Relaxed crystal structures

LiTl2 (I4/mmm), relaxed in r2SCAN:
{"group": "I4/mmm", "cell": {"a": 3.506, "c": 11.759}, "sites": [["Li", "2a", 0, 0, 0], ["Tl", "4e", 0, 0, 0.3459]]}

Li2Tl (Cmcm), relaxed in r2SCAN:
{"group": "Cmcm", "cell": {"a": 4.702, "b": 10.193, "c": 4.738}, "sites": [["Tl", "4c", 0, 0.0951, 0.25], ["Li", "4c", 0, 0.4166, 0.25], ["Li", "4c", 0, 0.7564, 0.25]]}

Li3Tl2 (R-3m), relaxed in r2SCAN:
{"group": "R-3m", "cell": {"a": 4.808, "c": 14.717}, "sites": [["Tl", "6c", 0, 0, 0.2134], ["Li", "3a", 0, 0, 0], ["Li", "6c", 0, 0, 0.4061]]}

Li2Tl (P6/mmm), relaxed in r2SCAN:
{"group": "P6/mmm", "cell": {"a": 4.678, "c": 3.014}, "sites": [["Tl", "1a", 0, 0, 0], ["Li", "2d", "1/3", "2/3", 0.5]]}

Li2Tl (R-3m), relaxed in r2SCAN:
{"group": "R-3m", "cell": {"a": 4.596, "c": 21.264}, "sites": [["Tl", "6c", 0, 0, 0.0708], ["Li", "6c", 0, 0, 0.2056], ["Li", "6c", 0, 0, 0.3541]]}
